Relaxed crystal structures

LaNd2Ir (Pnma), relaxed in r2SCAN:
{"group": "Pnma", "cell": {"a": 7.338, "b": 9.987, "c": 6.688}, "sites": [["La", "4c", 0.0483, 0.25, 0.1429], ["Nd", "8d", 0.1647, 0.0668, 0.6756], ["Ir", "4c", 0.3759, 0.25, 0.9447]]}

NdIr2 (Fd-3m), relaxed in r2SCAN:
{"group": "Fd-3m", "origin": 2, "cell": {"a": 7.648}, "sites": [["Nd", "8b", 0.375, 0.375, 0.375], ["Ir", "16c", 0, 0, 0]]}

La4Ir11 (P-3m1), relaxed in r2SCAN:
{"group": "P-3m1", "cell": {"a": 5.497, "c": 10.73}, "sites": [["La", "2c", 0, 0, 0.1555], ["La", "2d", "1/3", "2/3", 0.2872], ["Ir", "3e", 0.5, 0, 0], ["Ir", "2d", "2/3", "1/3", 0.2005], ["Ir", "6i", 0.8269, 0.1731, 0.4051]]}

La2Nd2Ir11 (P-3m1), relaxed in r2SCAN:
{"group": "P-3m1", "cell": {"a": 5.48, "c": 10.698}, "sites": [["La", "2c", 0, 0, 0.1552], ["Nd", "2d", "1/3", "2/3", 0.2869], ["Ir", "3e", 0.5, 0, 0], ["Ir", "2d", "2/3", "1/3", 0.2006], ["Ir", "6i", 0.8268, 0.1732, 0.4049]]}

La4Ir11 (C2/m), relaxed in r2SCAN:
{"group": "C2/m", "cell": {"a": 9.362, "b": 5.481, "c": 11.08, "beta": 97.64}, "sites": [["La", "4i", 0.0245, 0, 0.1516], ["La", "4i", 0.373, 0, 0.2827], ["Ir", "2b", 0, 0.5, 0], ["Ir", "4e", 0.25, 0.25, 0], ["Ir", "4i", 0.6971, 0, 0.1983], ["Ir", "4i", 0.8985, 0, 0.4059], ["Ir", "8j", 0.1486, 0.2574, 0.4027]]}

La10Ir23 (P-3m1), relaxed in r2SCAN:
{"group": "P-3m1", "cell": {"a": 5.469, "c": 24.079}, "sites": [["La", "2d", "2/3", "1/3", 0.0229], ["La", "2d", "2/3", "1/3", 0.1613], ["La", "2c", 0, 0, 0.2079], ["La", "2c", 0, 0, 0.3466], ["La", "2d", "1/3", "2/3", 0.4045], ["Ir", "1a", 0, 0, 0], ["Ir", "6i", 0.1663, 0.8337, 0.0922], ["Ir", "2d", "1/3", "2/3", 0.1837], ["Ir", "6i", 0.4986, 0.5014, 0.2761], ["Ir", "2d", "2/3", "1/3", 0.3656], ["Ir", "6i", 0.8268, 0.1732, 0.4576]]}

LaNd2Ir6 (Imma), relaxed in r2SCAN:
{"group": "Imma", "cell": {"a": 5.423, "b": 5.421, "c": 22.994}, "sites": [["La", "4e", 0, 0.25, 0.0413], ["Nd", "4e", 0, 0.25, 0.3748], ["Nd", "4e", 0, 0.25, 0.7087], ["Ir", "4b", 0, 0, 0.5], ["Ir", "8i", 0.2527, 0.25, 0.9152], ["Ir", "8h", 0, 0, 0.1672], ["Ir", "4c", 0.25, 0.25, 0.25]]}

La6Nd4Ir23 (C2/m), relaxed in r2SCAN:
{"group": "C2/m", "cell": {"a": 48.979, "b": 5.453, "c": 9.447, "beta": 101.15}, "sites": [["La", "4i", 0.7614, 0, 0.094], ["Nd", "4i", 0.2614, 0, 0.5951], ["Nd", "4i", 0.8306, 0, 0.1634], ["La", "4i", 0.3305, 0, 0.6641], ["La", "4i", 0.8538, 0, 0.8527], ["Nd", "4i", 0.3538, 0, 0.3537], ["La", "4i", 0.9231, 0, 0.9219], ["La", "4i", 0.4232, 0, 0.4238], ["Nd", "4i", 0.4521, 0, 0.1189], ["La", "4i", 0.952, 0, 0.6181], ["Ir", "4i", 0.75, 0, 0.7461], ["Ir", "8j", 0.7961, 0.2493, 0.8792], ["Ir", "8j", 0.296, 0.2494, 0.379], ["Ir", "4i", 0.7954, 0, 0.6272], ["Ir", "4i", 0.2966, 0, 0.1318], ["Ir", "4i", 0.3417, 0, 0.0123], ["Ir", "4i", 0.8416, 0, 0.5036], ["Ir", "8j", 0.8878, 0.2525, 0.1384], ["Ir", "8j", 0.3876, 0.2508, 0.6351], ["Ir", "4i", 0.8873, 0, 0.3868], ["Ir", "4i", 0.388, 0, 0.8902], ["Ir", "4i", 0.9327, 0, 0.2628], ["Ir", "4i", 0.4325, 0, 0.7682], ["Ir", "8j", 0.9788, 0.2406, 0.3911], ["Ir", "8j", 0.4786, 0.2398, 0.8929], ["Ir", "4i", 0.9788, 0, 0.1509], ["Ir", "4i", 0.4787, 0, 0.6522]]}

LaIr2 (Fd-3m), relaxed in revTPSS:
{"group": "Fd-3m", "origin": 2, "cell": {"a": 7.644}, "sites": [["La", "8b", 0.375, 0.375, 0.375], ["Ir", "16c", 0, 0, 0]]}

La4Ir11 (P-3m1), relaxed in revTPSS:
{"group": "P-3m1", "cell": {"a": 5.452, "c": 10.663}, "sites": [["La", "2c", 0, 0, 0.1543], ["La", "2d", "1/3", "2/3", 0.2842], ["Ir", "3e", 0.5, 0, 0], ["Ir", "2d", "2/3", "1/3", 0.2012], ["Ir", "6i", 0.8277, 0.1723, 0.405]]}

LaIr3 (R-3m), relaxed in revTPSS:
{"group": "R-3m", "cell": {"a": 5.349, "c": 26.362}, "sites": [["La", "3a", 0, 0, 0], ["La", "6c", 0, 0, 0.1402], ["Ir", "3b", 0, 0, 0.5], ["Ir", "6c", 0, 0, 0.3319], ["Ir", "18h", 0.498, 0.502, 0.0803]]}

La6Nd4Ir23 (P-3m1), relaxed in r2SCAN:
{"group": "P-3m1", "cell": {"a": 5.404, "c": 48.782}, "sites": [["La", "2d", "2/3", "1/3", 0.0116], ["La", "2d", "2/3", "1/3", 0.0806], ["La", "2c", 0, 0, 0.1033], ["Nd", "2c", 0, 0, 0.1716], ["Nd", "2d", "1/3", "2/3", 0.1977], ["La", "2d", "1/3", "2/3", 0.2729], ["Nd", "2d", "1/3", "2/3", 0.3482], ["Nd", "2d", "2/3", "1/3", 0.3743], ["La", "2d", "2/3", "1/3", 0.4426], ["La", "2c", 0, 0, 0.4654], ["Ir", "1a", 0, 0, 0], ["Ir", "6i", 0.1666, 0.8334, 0.0459], ["Ir", "2d", "1/3", "2/3", 0.0917], ["Ir", "6i", 0.4985, 0.5015, 0.1384], ["Ir", "2d", "2/3", "1/3", 0.1825], ["Ir", "6i", 0.8317, 0.1683, 0.2294], ["Ir", "2c", 0, 0, 0.2722], ["Ir", "2d", "2/3", "1/3", 0.2737], ["Ir", "6i", 0.8349, 0.1651, 0.3165], ["Ir", "2c", 0, 0, 0.3634], ["Ir", "6i", 0.1682, 0.8318, 0.4075], ["Ir", "2d", "1/3", "2/3", 0.4541], ["Ir", "3f", 0.5, 0, 0.5]]}

La6Nd4Ir23 (R-3m), relaxed in r2SCAN:
{"group": "R-3m", "cell": {"a": 5.388, "c": 147.565}, "sites": [["La", "6c", 0, 0, 0.034], ["La", "6c", 0, 0, 0.0572], ["La", "6c", 0, 0, 0.1247], ["Nd", "6c", 0, 0, 0.1476], ["La", "6c", 0, 0, 0.2163], ["La", "6c", 0, 0, 0.2394], ["Nd", "6c", 0, 0, 0.3069], ["Nd", "6c", 0, 0, 0.3296], ["La", "6c", 0, 0, 0.3964], ["Nd", "6c", 0, 0, 0.4887], ["Ir", "6c", 0, 0, 0.4141], ["Ir", "3a", 0, 0, 0], ["Ir", "6c", 0, 0, 0.0917], ["Ir", "6c", 0, 0, 0.1816], ["Ir", "6c", 0, 0, 0.2727], ["Ir", "6c", 0, 0, 0.3634], ["Ir", "6c", 0, 0, 0.455], ["Ir", "18h", 0.5011, 0.4989, 0.0451], ["Ir", "18h", 0.5002, 0.4998, 0.1366], ["Ir", "18h", 0.4956, 0.5044, 0.2273], ["Ir", "18h", 0.4996, 0.5004, 0.3184], ["Ir", "18h", 0.4998, 0.5002, 0.4098], ["Ir", "9d", 0.5, 0, 0.5]]}
